Relaxed structures from a DFT study of these cases:
- tetrakis(dimethylamido)hafnium adsorbed on a full inhibitor layer of butanethiol (bound by BuSH + OH* → C4H9S* + H2O; 4.1 per nm²) on amorphous MoO3 with 4.1 OH per nm² (a model of molybdenum's native oxide)
- the reaction Hf(NMe2)4 → Hf(NMe2)3* + NMe2* (Hf(NMe2)4 = tetrakis(dimethylamido)hafnium) at a full inhibitor layer of butanethiol (bound by BuSH + OH* → C4H9S* + H2O; 4.1 per nm²) on amorphous MoO3 with 4.1 OH per nm² (a model of molybdenum's native oxide)
- the reaction [C4H9S]* + Hf(NMe2)4 → NMe2* + [C4H9S]Hf(NMe2)3 (Hf(NMe2)4 = tetrakis(dimethylamido)hafnium) at a full inhibitor layer of butanethiol (bound by BuSH + OH* → C4H9S* + H2O; 4.1 per nm²) on amorphous MoO3 with 4.1 OH per nm² (a model of molybdenum's native oxide)
- tetrakis(dimethylamido)hafnium adsorbed on a full inhibitor layer of butanethiol (bound by BuSH + OH* → C4H9S* + H2O; 4.1 per nm²), less one molecule per cell, on amorphous MoO3 with 4.1 OH per nm² (a model of molybdenum's native oxide)
- the reaction Hf(NMe2)4 → Hf(NMe2)3* + NMe2* (Hf(NMe2)4 = tetrakis(dimethylamido)hafnium) at a full inhibitor layer of butanethiol (bound by BuSH + OH* → C4H9S* + H2O; 4.1 per nm²), less one molecule per cell, on amorphous MoO3 with 4.1 OH per nm² (a model of molybdenum's native oxide)
- the reaction O-H* + Hf(NMe2)4 → O-Hf(NMe2)3* + HNMe2 (Hf(NMe2)4 = tetrakis(dimethylamido)hafnium) at a full inhibitor layer of butanethiol (bound by BuSH + OH* → C4H9S* + H2O; 4.1 per nm²), less one molecule per cell, on amorphous MoO3 with 4.1 OH per nm² (a model of molybdenum's native oxide)
- the reaction [C4H9S]* + Hf(NMe2)4 → NMe2* + [C4H9S]Hf(NMe2)3 (Hf(NMe2)4 = tetrakis(dimethylamido)hafnium) at a full inhibitor layer of butanethiol (bound by BuSH + OH* → C4H9S* + H2O; 4.1 per nm²), less one molecule per cell, on amorphous MoO3 with 4.1 OH per nm² (a model of molybdenum's native oxide)

They can include metastable forms and reference structures, such as a clean host or a free molecule. Learned potentials proposed many of the starting structures, and made any amorphous part.

A slab (C22H51Mo24NO69S5), relaxed in r2SCAN+rVV10 with the first 43 atoms held:
172
Lattice="13 0 0 -6.5 11.2583 0 0 0 32.5" pbc="T T F"
O -2.151 4.494 6
O -0.95 9.185 7.229
O 8.567 1.091 7.396
Mo -2.117 4.834 7.626
O -1.539 6.527 7.747
O 6.435 5.624 7.984
O 9.152 5.327 8.115
O -0.499 4.087 8.322
O 10.257 3.019 8.43
O 5.813 8.746 8.506
O 2.169 2.164 8.592
O 3.189 4.625 8.637
Mo -1.074 8.255 8.609
O 0.763 7.199 8.722
Mo 8.963 1.84 8.828
O 2.924 8.847 8.979
O 7.749 3.328 9.081
Mo 7.602 5.463 9.164
O -2.623 8.65 9.317
O 4.824 2.537 9.488
Mo 2.947 3.269 9.6
O 0.022 9.267 9.84
O 9.829 0.616 9.915
O -0.38 1.605 9.937
O 7.693 7.056 9.885
Mo 1.635 8.255 9.87
Mo -0.291 3.282 9.985
O -5.095 9.765 10.029
O 7.378 1.193 10.089
Mo 6.277 8.704 10.109
O -2.503 11.09 10.23
Mo 6.331 2.698 10.397
O 1.331 3.843 10.587
O 6.424 4.612 10.554
O -1.199 6.78 10.633
O 5.244 7.024 10.683
O 5.21 9.742 10.908
Mo -3.538 9.984 10.949
O 9.081 5.018 10.977
O -1.529 3.874 11.064
O 2.178 7.141 11.236
O 3.85 4.557 11.278
O 2.118 9.838 11.312
O 3.034 2.06 11.503
Mo 9.011 0.248 11.617
O 9.081 2.463 11.736
Mo 4.889 5.773 11.895
O -2.684 8.607 11.971
O 5.965 2.465 12.057
Mo 9.663 4.064 12.299
Mo -1.511 7.226 12.258
O 7.372 8.301 12.376
O -4.084 10.885 12.362
O 10.294 0.198 12.686
O 7.49 0.503 12.777
O 0.139 7.736 12.768
O -2.13 5.723 12.934
O 0.795 1.931 12.972
O 6.144 5.16 13.045
O 3.892 6.643 13.108
Mo 2.735 1.656 13.169
Mo 1.918 6.989 13.223
O 11.102 3.118 13.529
O 4.557 0.815 13.626
O 8.597 4.437 13.636
O 1.398 5.48 13.778
Mo 6.285 1.225 13.93
O 3.181 3.075 13.955
Mo 7.239 8.421 14.098
Mo -0.545 2.199 14.202
O -1.936 7.924 14.44
O 2.098 8.036 14.541
O 5.776 9.368 14.454
O 6.605 2.902 14.585
O 7.095 6.772 14.798
O 11.832 0.676 14.888
Mo 6.742 4.802 14.89
O -4.358 9.125 14.918
O 2.054 0.703 14.953
O 6.676 0.341 15.308
O 0.111 3.082 15.479
O 3.059 10.563 15.475
O 5.248 4.916 15.621
Mo 4.661 10.337 15.896
H 3.257 5.779 16.101
Mo -2.501 8.14 16.059
H -1.142 5.093 16.34
S -2.163 10.564 16.316
O 7.807 4.718 16.354
H 1.547 5.796 16.367
O -3.492 6.58 16.36
H 2.422 3.472 16.492
S 4.462 8.1 16.555
Mo -4.629 11.159 16.561
O 6.674 10.625 16.663
H 7.388 2.288 16.83
C 2.5 5.601 16.865
H 2.124 8.381 16.91
O -1.168 7.862 17.064
C 2.597 4.156 17.32
C -0.853 4.961 17.384
H -0.123 10.336 17.389
H -0.56 3.915 17.523
C 2.939 8.017 17.544
Mo 9.252 5.19 17.647
H 0.004 5.596 17.602
O 2.046 1.087 17.746
S 9.573 2.859 17.665
H 3.592 3.949 17.725
C -1.044 10.799 17.749
H 5.611 0.619 17.754
C 7.884 2.162 17.791
H 8.067 1.094 17.932
H 7.298 7.306 17.874
S -4.118 9.119 17.945
C 2.71 6.588 18.006
H 6.525 8.865 17.981
S 4.049 11.212 17.962
H 1.871 3.918 18.104
N -1.94 5.279 18.279
C 7.339 8.27 18.384
H 3.064 8.718 18.378
H -0.401 0.96 18.629
H 3.563 6.265 18.614
H 6.77 3.76 18.726
H 1.839 6.589 18.678
C 7.055 2.725 18.937
H 6.111 2.166 18.967
C 11.936 0.231 19.098
O 8.436 5.554 19.065
H -1.666 9.234 19.087
C -1.395 10.289 19.131
H 5.994 10.559 19.203
H -2.257 10.83 19.533
H 0.665 9.916 19.624
C -1.547 5.249 19.673
H 5.908 6.406 19.713
H -0.678 5.901 19.812
H -1.252 4.227 19.944
H 5.053 7.929 19.856
C 7.197 8.111 19.89
H 6.598 0.244 20.106
C -0.191 10.45 20.057
C 5.913 7.367 20.24
H 10.83 1.634 20.297
C 7.719 2.647 20.306
H 8.592 3.305 20.322
H -2.365 5.57 20.312
H 8.056 7.572 20.296
C 11.414 0.718 20.443
H 7.198 9.1 20.364
H 8.103 1.632 20.467
H 3.201 10.685 20.585
H 12.285 0.99 21.051
C 4.076 10.947 21.19
H 6.375 4.043 21.264
H 4.657 10.024 21.301
C 6.76 3.032 21.422
H -0.726 8.87 21.442
H 5.902 2.355 21.458
C -0.468 9.932 21.461
C 5.764 7.136 21.737
H -1.304 10.466 21.917
H 4.837 6.608 21.972
H 6.595 6.54 22.121
H 0.402 10.055 22.11
H 5.757 8.082 22.285
H 7.246 3.009 22.4
H 9.519 1.091 22.459
C 10.125 0.187 22.556
H 3.027 10.697 23.079
H 10.982 0.43 23.188

A molecule (C10H27HfN3S), relaxed in r2SCAN+rVV10:
42
C10H27HfN3S
C 2.423 -3.605 -1.359
C 1.087 -3.161 -1.939
C 0.909 -1.648 -1.89
C -0.437 -1.198 -2.431
S -0.688 0.625 -2.38
H 2.54 -4.689 -1.397
H 3.255 -3.16 -1.909
H 2.516 -3.296 -0.315
H 0.268 -3.637 -1.389
H 0.999 -3.503 -2.976
H 1.017 -1.312 -0.849
H 1.71 -1.156 -2.452
H -1.248 -1.672 -1.875
H -0.539 -1.487 -3.48
Hf -0.48 1.052 0.021
C -2.928 2.835 -0.005
N -1.53 2.748 0.372
C -1.08 3.947 1.045
H -3.109 3.707 -0.648
H -3.233 1.953 -0.576
H -3.587 2.922 0.87
H -0.024 3.866 1.312
H -1.651 4.136 1.966
H -1.195 4.832 0.403
C -2.682 -0.839 1.037
N -1.261 -0.57 0.968
C -0.5 -1.562 1.7
H -3.25 -0.098 0.468
H -3.055 -0.819 2.072
H -2.923 -1.828 0.622
H 0.568 -1.336 1.663
H -0.8 -1.608 2.758
H -0.644 -2.569 1.28
C 2.711 1.234 -0.046
N 1.43 1.27 0.619
C 1.541 1.451 2.054
H 2.574 1.115 -1.122
H 3.28 2.159 0.126
H 3.33 0.399 0.314
H 0.548 1.45 2.526
H 2.121 0.646 2.527
H 2.02 2.407 2.313

A slab (C28H70HfMo24N4O70S5), relaxed in r2SCAN+rVV10 with the first 43 atoms held:
202
Lattice="13 0 0 -6.5 11.2583 0 0 0 32.5" pbc="T T F"
O -2.151 4.494 6
O -0.95 9.185 7.229
O 8.567 1.091 7.396
Mo -2.117 4.834 7.626
O -1.539 6.527 7.747
O 6.435 5.624 7.984
O 9.152 5.327 8.115
O -0.499 4.087 8.322
O 10.257 3.019 8.43
O 5.813 8.746 8.506
O 2.169 2.164 8.592
O 3.189 4.625 8.637
Mo -1.074 8.255 8.609
O 0.763 7.199 8.722
Mo 8.963 1.84 8.828
O 2.924 8.847 8.979
O 7.749 3.328 9.081
Mo 7.602 5.463 9.164
O -2.623 8.65 9.317
O 4.824 2.537 9.488
Mo 2.947 3.269 9.6
O 0.022 9.267 9.84
O 9.829 0.616 9.915
O -0.38 1.605 9.937
O 7.693 7.056 9.885
Mo 1.635 8.255 9.87
Mo -0.291 3.282 9.985
O -5.095 9.765 10.029
O 7.378 1.193 10.089
Mo 6.277 8.704 10.109
O -2.503 11.09 10.23
Mo 6.331 2.698 10.397
O 1.331 3.843 10.587
O 6.424 4.612 10.554
O -1.199 6.78 10.633
O 5.244 7.024 10.683
O 5.21 9.742 10.908
Mo -3.538 9.984 10.949
O 9.081 5.018 10.977
O -1.529 3.874 11.064
O 2.178 7.141 11.236
O 3.85 4.557 11.278
O 2.118 9.838 11.312
O 3.049 2.053 11.461
Mo 9.001 0.255 11.626
O 9.066 2.465 11.744
Mo 4.894 5.768 11.888
O -2.733 8.573 11.921
O 5.965 2.431 12.053
Mo 9.663 4.063 12.301
Mo -1.503 7.245 12.253
O 7.274 8.313 12.381
O -4.067 10.877 12.378
O 10.297 0.213 12.684
O 0.757 1.868 12.845
O 0.159 7.738 12.753
O 7.511 0.504 12.859
O 6.12 5.079 13.04
O -2.132 5.77 12.966
Mo 2.695 1.65 13.113
O 3.934 6.675 13.096
Mo 1.97 7.124 13.235
O 11.113 3.114 13.521
O 8.602 4.443 13.633
O 4.515 0.828 13.688
O 3.086 3.069 13.925
Mo 6.28 1.195 14.011
O 1.509 5.695 14.004
Mo -0.499 2.212 14.149
Mo 7.073 8.44 14.097
O -1.868 8.234 14.295
O 2.223 8.334 14.392
O 5.649 9.459 14.455
O 6.655 2.847 14.64
O 6.833 6.806 14.774
O 1.962 0.679 14.855
Mo 6.666 4.808 14.88
O -4.507 9.05 14.953
O 11.908 0.791 15.074
H -2.338 10.888 15.113
O 0.308 3.2 15.239
O 6.524 0.24 15.378
O 3.079 10.789 15.55
O 5.212 4.8 15.69
Mo -2.39 8.405 15.928
Mo 4.649 10.424 15.962
O -2.607 10.466 15.957
O -3.238 6.792 16.216
O 7.852 4.91 16.264
H 3.267 5.838 16.404
Mo -4.574 11.084 16.433
S 4.397 8.211 16.688
O 6.775 10.504 16.661
H 1.603 5.524 16.782
O -0.983 8.274 16.847
H 2.027 8.371 16.795
S -1.107 5.062 16.874
S 9.648 2.752 16.976
Mo 9.578 5.077 17.139
H 2.966 3.486 17.205
C 2.592 5.626 17.237
H 5.055 0.716 17.543
C 2.793 8.156 17.547
O 2.109 1.053 17.579
H -0.935 2.803 17.593
H 0.623 3.628 17.578
H 7.915 7.226 17.648
H 0.411 10.336 17.69
H 7.945 1.37 17.838
C -0.416 3.72 17.89
C 3.039 4.329 17.894
H 6.887 8.626 17.864
H 7.474 3.063 17.952
C 8.288 2.36 18.146
S -3.817 9.202 18.076
S 4.203 11.175 18.142
H 4.083 4.408 18.215
C 2.597 6.803 18.21
C 7.739 8.097 18.28
H 2.796 8.983 18.268
C 5.061 0.728 18.643
H 2.441 4.092 18.781
O 9.287 5.264 18.784
H 1.649 6.841 18.762
C 0.299 10.363 18.782
H 5.762 1.521 18.943
H 4.064 1.016 18.979
H 3.384 6.658 18.96
H 5.255 9.268 19.013
H 6.349 10.652 19.052
H 6.562 5.823 19.208
H -1.449 6.361 19.246
H -0.771 7.957 19.24
H 0.597 9.393 19.184
N -1.041 10.708 19.179
H 1.017 11.104 19.168
C 5.33 10.331 19.277
C -0.536 3.943 19.381
H 5.438 7.149 19.357
C 8.729 2.397 19.614
H -1.566 4.206 19.641
H 9.621 3.021 19.712
H 0.086 4.793 19.675
C 7.496 7.686 19.718
H -0.664 1.851 19.796
C 6.331 6.708 19.813
H 2.185 0.587 19.893
H 9.029 1.391 19.927
C -1.118 7.161 19.912
H 0.941 2.518 19.985
H 8.395 7.221 20.12
C -0.116 2.72 20.175
H 7.365 3.936 20.215
H 7.3 8.574 20.331
H 6.77 2.316 20.525
H -0.248 6.801 20.486
Hf -2.224 9.637 20.523
C 7.665 2.942 20.561
H 2.838 10.318 20.677
C 4.983 10.557 20.74
N -2.172 7.637 20.775
H 11.459 0.37 20.962
C 2.023 0.456 20.965
H 3.716 8.839 21.028
H 0.944 0.314 21.11
H -3.147 5.805 21.119
C 6.036 6.304 21.25
C 3.694 9.917 21.233
H 5.22 5.58 21.305
H 5.815 10.148 21.328
H 2.287 1.4 21.469
N -3.722 10.604 21.481
H 7.263 0.057 21.721
C -0.375 2.907 21.664
H 6.916 5.852 21.716
C -2.681 6.633 21.671
H 5.623 0.714 21.824
H -1.439 3.078 21.851
H 5.755 7.174 21.85
C 8.173 3.024 21.993
H 0.168 3.776 22.046
N -0.78 9.888 22.014
H 9.027 3.704 22.064
H 0.958 8.685 22.163
C -0.215 11.199 22.22
H -0.067 2.04 22.251
H -1.88 6.195 22.288
H -3.432 7.06 22.34
H 8.501 2.045 22.351
H 7.4 3.386 22.674
H -0.551 7.919 22.675
C -0.008 8.863 22.666
C 3.522 10.17 22.725
C -4.009 10.351 22.876
H 3.477 11.243 22.93
H -5.066 10.082 23.029
H 2.614 9.718 23.121
H 6.447 0.143 23.29
H -3.395 9.532 23.258
H 4.37 9.766 23.284
H -3.802 11.235 23.499
H 0.226 9.141 23.705

A slab (C28H70HfMo24N4O70S5), relaxed in r2SCAN+rVV10 with the first 43 atoms held:
202
Lattice="13 0 0 -6.5 11.2583 0 0 0 32.5" pbc="T T F"
O -2.151 4.494 6
O -0.95 9.185 7.229
O 8.567 1.091 7.396
Mo -2.117 4.834 7.626
O -1.539 6.527 7.747
O 6.435 5.624 7.984
O 9.152 5.327 8.115
O -0.499 4.087 8.322
O 10.257 3.019 8.43
O 5.813 8.746 8.506
O 2.169 2.164 8.592
O 3.189 4.625 8.637
Mo -1.074 8.255 8.609
O 0.763 7.199 8.722
Mo 8.963 1.84 8.828
O 2.924 8.847 8.979
O 7.749 3.328 9.081
Mo 7.602 5.463 9.164
O -2.623 8.65 9.317
O 4.824 2.537 9.488
Mo 2.947 3.269 9.6
O 0.022 9.267 9.84
O 9.829 0.616 9.915
O -0.38 1.605 9.937
O 7.693 7.056 9.885
Mo 1.635 8.255 9.87
Mo -0.291 3.282 9.985
O -5.095 9.765 10.029
O 7.378 1.193 10.089
Mo 6.277 8.704 10.109
O -2.503 11.09 10.23
Mo 6.331 2.698 10.397
O 1.331 3.843 10.587
O 6.424 4.612 10.554
O -1.199 6.78 10.633
O 5.244 7.024 10.683
O 5.21 9.742 10.908
Mo -3.538 9.984 10.949
O 9.081 5.018 10.977
O -1.529 3.874 11.064
O 2.178 7.141 11.236
O 3.85 4.557 11.278
O 2.118 9.838 11.312
O 2.992 2.06 11.463
Mo 9.017 0.249 11.626
O 9.091 2.448 11.711
Mo 4.896 5.766 11.894
O -2.689 8.601 11.949
O 5.988 2.454 12.058
Mo 9.674 4.048 12.281
Mo -1.508 7.228 12.259
O -4.107 10.895 12.348
O 7.376 8.293 12.35
O 10.307 0.186 12.686
O 0.154 7.725 12.761
O 7.536 0.507 12.884
O -2.139 5.731 12.939
Mo 2.722 1.672 13.139
O 0.795 1.965 13.065
O 6.124 5.116 13.067
O 3.91 6.652 13.098
Mo 1.932 7.014 13.233
O 4.555 0.804 13.471
O 11.086 3.081 13.534
O 8.594 4.385 13.61
O 1.444 5.508 13.819
Mo 6.233 1.191 13.945
O 3.245 3.075 13.907
Mo 7.248 8.398 14.074
Mo -0.568 2.211 14.279
O -1.888 8.033 14.35
O 2.148 8.081 14.53
O 5.799 9.363 14.454
O 6.579 2.847 14.601
O 7.133 6.744 14.776
O 2.241 0.667 14.917
Mo 6.786 4.794 14.881
O -4.363 9.098 14.888
O 11.914 0.644 14.968
O 6.359 0.24 15.36
O 0.029 3.129 15.558
O 5.357 4.908 15.735
O 3.184 10.562 15.674
H -1.592 10.768 15.846
H 3.103 5.747 15.962
Mo -2.263 8.22 16.026
Mo 4.803 10.297 15.989
O 7.984 4.723 16.247
O -2.372 10.253 16.165
H 2.267 3.431 16.34
H 7.662 2.298 16.413
O -3.108 6.577 16.358
Mo -4.361 10.99 16.451
S 4.66 8.034 16.551
O -6.07 10.558 16.625
H 1.517 5.785 16.692
O -0.8 8.009 16.83
C 2.559 5.508 16.879
S 9.905 2.661 17.018
H 8.396 0.856 17.088
C 8.246 1.925 17.25
C 2.687 4.02 17.152
H 2.362 8.215 17.176
H 3.737 3.74 17.26
Mo 9.622 4.955 17.345
H 5.739 2.872 17.567
S -1.08 5.059 17.648
H 7.833 7.069 17.638
O 2.413 0.871 17.667
C 3.254 7.825 17.679
H 6.888 8.515 17.888
H 5.704 1.173 17.967
C 3.119 6.349 18.018
S -3.787 9.001 17.972
H 2.179 3.727 18.074
S 4.355 11.089 18.137
H -0.047 3.035 18.208
H 4.095 5.952 18.319
C 7.755 7.967 18.255
C 6.003 2.154 18.351
H -0.577 9.794 18.372
C 7.517 2.205 18.557
H 3.453 8.455 18.555
C -0.588 3.759 18.829
H -0.026 0.639 18.866
H 7.775 3.194 18.942
O 9.013 5.06 18.908
H 2.473 6.268 18.901
H 6.348 10.156 19.076
H -1.477 3.277 19.234
H -0.196 7.303 19.219
H 0.944 10.187 19.185
C 5.815 11.098 19.214
H 7.831 1.484 19.321
H 6.454 5.851 19.29
C -0.141 10.064 19.342
H 4.152 2.437 19.445
H 1.035 5 19.483
C 5.228 2.488 19.618
H 5.48 7.263 19.646
H -0.543 11.036 19.636
C 7.599 7.614 19.725
H 1.564 2.574 19.949
C 0.307 4.315 19.924
H 1.297 7.938 19.925
H 5.47 3.498 19.963
C 6.384 6.723 19.95
H 8.5 7.11 20.083
C 0.218 7.811 20.108
H 3.612 0.064 20.166
H -4.539 10.74 20.207
H 7.502 8.534 20.313
H 5.474 1.799 20.433
N -0.414 9.079 20.364
H -0.296 4.907 20.619
C 11.906 0.027 20.668
C 1.056 3.219 20.675
H 3.669 10.014 20.742
H 11.32 0.947 20.777
C -3.728 11.127 20.84
H 0.099 7.143 20.964
H 5.184 9.182 21.036
H 2.814 4.402 21.105
H 12.826 0.174 21.245
H 0.344 2.582 21.211
H 2.443 0.834 21.253
C 4.635 10.107 21.25
C 6.261 6.266 21.397
C 2.076 3.803 21.644
H 5.37 5.653 21.55
H 7.132 5.673 21.688
H -2.492 7.128 21.9
N -3.364 10.199 21.888
H 7.875 0.822 22.149
H 6.199 7.121 22.077
Hf -1.428 9.606 22.079
H 2.615 3.023 22.185
H -5.321 9.473 22.245
H 1.39 10.321 22.343
H 1.594 4.451 22.382
H 5.833 2.074 22.795
H -1.393 6.047 22.767
C -4.467 9.922 22.777
C 4.426 10.244 22.751
N -0.45 11.228 22.812
C 0.998 11.251 22.769
C -2.053 6.92 22.889
H 3.892 11.167 22.989
H 3.848 9.411 23.156
H 4.414 1.163 23.344
H 5.384 10.274 23.276
H -4.84 10.842 23.256
C 5.505 1.191 23.364
N -1.34 8.078 23.396
H -2.882 6.622 23.548
H -4.165 9.229 23.566
H 7.934 0.109 23.772
H 5.825 1.341 24.406
H -0.016 7.016 24.653
C -0.737 7.847 24.685
H -0.209 8.742 25.018
H -1.489 7.593 25.446

A slab (C28H70HfMo24N4O70S5), relaxed in r2SCAN+rVV10 with the first 43 atoms held:
202
Lattice="13 0 0 -6.5 11.2583 0 0 0 32.5" pbc="T T F"
O -2.151 4.494 6
O -0.95 9.185 7.229
O 8.567 1.091 7.396
Mo -2.117 4.834 7.626
O -1.539 6.527 7.747
O 6.435 5.624 7.984
O 9.152 5.327 8.115
O -0.499 4.087 8.322
O 10.257 3.019 8.43
O 5.813 8.746 8.506
O 2.169 2.164 8.592
O 3.189 4.625 8.637
Mo -1.074 8.255 8.609
O 0.763 7.199 8.722
Mo 8.963 1.84 8.828
O 2.924 8.847 8.979
O 7.749 3.328 9.081
Mo 7.602 5.463 9.164
O -2.623 8.65 9.317
O 4.824 2.537 9.488
Mo 2.947 3.269 9.6
O 0.022 9.267 9.84
O 9.829 0.616 9.915
O -0.38 1.605 9.937
O 7.693 7.056 9.885
Mo 1.635 8.255 9.87
Mo -0.291 3.282 9.985
O -5.095 9.765 10.029
O 7.378 1.193 10.089
Mo 6.277 8.704 10.109
O -2.503 11.09 10.23
Mo 6.331 2.698 10.397
O 1.331 3.843 10.587
O 6.424 4.612 10.554
O -1.199 6.78 10.633
O 5.244 7.024 10.683
O 5.21 9.742 10.908
Mo -3.538 9.984 10.949
O 9.081 5.018 10.977
O -1.529 3.874 11.064
O 2.178 7.141 11.236
O 3.85 4.557 11.278
O 2.118 9.838 11.312
O 2.987 2.058 11.456
Mo 9.021 0.248 11.627
O 9.093 2.448 11.708
Mo 4.898 5.765 11.896
O -2.683 8.608 11.968
O 5.983 2.454 12.056
Mo 9.675 4.046 12.279
Mo -1.507 7.23 12.258
O 7.374 8.283 12.35
O -4.114 10.898 12.342
O 10.308 0.183 12.69
O 0.153 7.732 12.753
O 7.537 0.508 12.874
O -2.146 5.737 12.942
Mo 2.724 1.677 13.135
O 0.805 1.996 13.084
O 6.117 5.121 13.08
O 3.907 6.652 13.097
Mo 1.93 7.011 13.223
O 4.551 0.791 13.454
O 11.082 3.089 13.537
O 8.585 4.381 13.603
O 1.431 5.501 13.791
Mo 6.227 1.185 13.931
O 3.273 3.074 13.894
Mo 7.252 8.391 14.075
Mo -0.564 2.239 14.296
O -1.848 8.017 14.403
O 2.133 8.077 14.524
O 5.806 9.36 14.459
O 6.575 2.84 14.586
O 7.131 6.737 14.782
O 2.25 0.665 14.912
Mo 6.804 4.786 14.888
O -4.354 9.092 14.873
O 11.939 0.663 14.969
O 6.357 0.227 15.34
O 0.011 3.167 15.578
O 3.208 10.607 15.656
O 5.385 4.879 15.762
H 3.192 5.81 15.946
H -1.594 10.765 15.854
Mo 4.816 10.302 15.988
Mo -2.23 8.218 16.075
H 7.778 2.239 16.237
H 2.523 3.49 16.198
O 8.033 4.712 16.224
O -2.372 10.25 16.18
H 1.497 5.798 16.377
O -3.06 6.56 16.409
Mo -4.358 10.985 16.442
S 4.587 8.049 16.56
O -6.066 10.541 16.611
C 2.498 5.578 16.758
O -0.778 8.043 16.907
S 9.944 2.666 17.028
H 2.264 8.361 16.973
H 8.457 0.84 17.053
C 8.276 1.913 17.145
C 2.631 4.101 17.092
H 5.585 2.414 17.259
Mo 9.644 4.944 17.383
H 3.613 3.892 17.525
H 7.839 7.04 17.585
C 3.078 7.933 17.566
O 2.399 0.869 17.658
H 1.874 3.763 17.803
S -1.084 5.076 17.847
H 6.87 8.478 17.781
H 5.838 0.82 17.935
C 2.809 6.486 17.943
S -3.819 8.989 17.972
C 5.954 1.888 18.148
S 4.394 11.116 18.137
C 7.722 7.94 18.193
C 7.428 2.237 18.36
H 3.237 8.575 18.441
H -0.418 2.923 18.48
H 3.669 6.088 18.496
H 7.486 3.301 18.597
H 1.965 6.498 18.642
H 0.062 0.459 18.937
O 8.946 5.024 18.909
H -0.019 9.349 18.993
C -0.718 3.787 19.088
H 6.353 5.837 19.13
H 6.282 9.986 19.05
H 1.583 10.114 19.087
H 7.818 1.706 19.232
H 4.063 2.047 19.199
C 5.833 10.961 19.235
C 5.115 2.285 19.355
H 5.196 3.362 19.539
H 1.123 4.829 19.466
H 5.375 7.253 19.45
H -1.628 3.522 19.627
C 0.621 9.998 19.608
H 0.156 10.994 19.627
C 7.488 7.584 19.653
H 1.51 2.393 19.819
C 6.255 6.7 19.799
C 0.406 4.222 20.021
H 8.365 7.07 20.056
H -2.139 10.461 20.135
H 7.364 8.5 20.245
H 5.454 1.776 20.264
H 0.664 7.455 20.434
C 1.161 3.043 20.63
H 2.313 8.079 20.584
H 3.505 10.129 20.634
H 3.061 0.229 20.747
C 5.424 11.101 20.696
H 3.022 4.12 20.827
H 0 4.866 20.808
H 11.494 0.836 20.872
H 4.854 9.04 20.887
C 1.299 8.148 21.007
N 0.78 9.493 20.961
C -2.789 10.634 20.996
H 8.47 2.68 21.114
H -3.438 9.748 21.093
H 9.1 1.024 21.168
C 6.045 6.224 21.229
C 4.456 10.023 21.168
H 0.487 2.441 21.251
H 5.15 5.604 21.318
H 6.347 11.055 21.289
C 2.356 3.515 21.448
H 6.899 5.632 21.566
C 8.627 1.808 21.766
H 2.94 2.676 21.833
H 5.935 7.069 21.916
H 1.347 7.792 22.039
N -2.023 10.871 22.2
N 7.389 1.335 22.34
H 6.379 3.2 22.291
H 2.041 4.128 22.297
Hf 0.028 10.743 22.362
H 9.343 2.117 22.546
C 4.196 10.064 22.667
C 6.666 2.408 22.999
H 3.471 9.303 22.962
H 3.795 11.035 22.97
H 2.979 0.741 23.184
H 5.116 9.895 23.232
C -2.885 11.113 23.335
H 5.744 2.035 23.458
H -3.561 10.263 23.519
H -0.841 8.375 23.651
H 7.268 2.875 23.794
H 4.201 0.013 24.245
N 0.411 9.978 24.196
C -0.228 8.711 24.496
H 0.507 7.92 24.707
H 8.168 0.164 25.028
C 1.217 10.464 25.29
H -0.892 8.786 25.37
H 2.029 9.764 25.538
H 0.621 10.603 26.204
